Relaxed crystal structures

Ta7C8 (Fm-3m), relaxed in r2SCAN:
{"group": "Fm-3m", "cell": {"a": 8.876}, "sites": [["Ta", "4b", 0.5, 0.5, 0.5], ["Ta", "24d", 0, 0.25, 0.25], ["C", "24e", 0.2543, 0, 0], ["C", "8c", 0.25, 0.25, 0.25]]}

Ta9C10 (P-1), relaxed in r2SCAN:
{"group": "P-1", "cell": {"a": 5.436, "b": 5.44, "c": 8.927, "alpha": 114.19, "beta": 65.77, "gamma": 99.75}, "sites": [["Ta", "2i", 0.5924, 0.1859, 0.9037], ["Ta", "2i", 0.1993, 0.4024, 0.8106], ["Ta", "2i", 0.8132, 0.5971, 0.7092], ["Ta", "2i", 0.3976, 0.8011, 0.611], ["Ta", "1b", 0, 0, 0.5], ["C", "2i", -0.0004, 0.0038, 0.2554], ["C", "2i", 0.5924, 0.2079, 0.1531], ["C", "2i", 0.2009, 0.4063, 0.0516], ["C", "2i", 0.6011, 0.1993, 0.6496], ["C", "2i", 0.2028, 0.398, 0.5486]]}

Ta5W4C10 (P-1), relaxed in r2SCAN:
{"group": "P-1", "cell": {"a": 5.388, "b": 5.409, "c": 8.802, "alpha": 114.4, "beta": 65.95, "gamma": 99.5}, "sites": [["W", "2i", 0.608, 0.1568, 0.8882], ["W", "2i", 0.2232, 0.425, 0.8163], ["Ta", "2i", 0.8053, 0.6, 0.7194], ["Ta", "2i", 0.3818, 0.8006, 0.6062], ["Ta", "1b", 0, 0, 0.5], ["C", "2i", 0.0012, -0.0069, 0.2451], ["C", "2i", 0.6103, 0.1979, 0.1443], ["C", "2i", 0.2054, 0.4168, 0.049], ["C", "2i", 0.6016, 0.2001, 0.651], ["C", "2i", 0.2038, 0.3993, 0.5494]]}

Sc6Ta3C8 (P-31m), relaxed in r2SCAN:
{"group": "P-31m", "cell": {"a": 5.578, "c": 8.051}, "sites": [["Ta", "1a", 0, 0, 0], ["Ta", "2c", "1/3", "2/3", 0], ["Sc", "6k", 0.6484, 0, 0.3265], ["C", "6k", 0.3318, 0, 0.1539], ["C", "2d", "1/3", "2/3", 0.5]]}

Lu6Ta3C8 (P-31m), relaxed in r2SCAN:
{"group": "P-31m", "cell": {"a": 5.728, "c": 8.347}, "sites": [["Ta", "1a", 0, 0, 0], ["Ta", "2c", "1/3", "2/3", 0], ["Lu", "6k", 0.6536, 0, 0.3225], ["C", "6k", 0.3328, 0, 0.1464], ["C", "2d", "1/3", "2/3", 0.5]]}
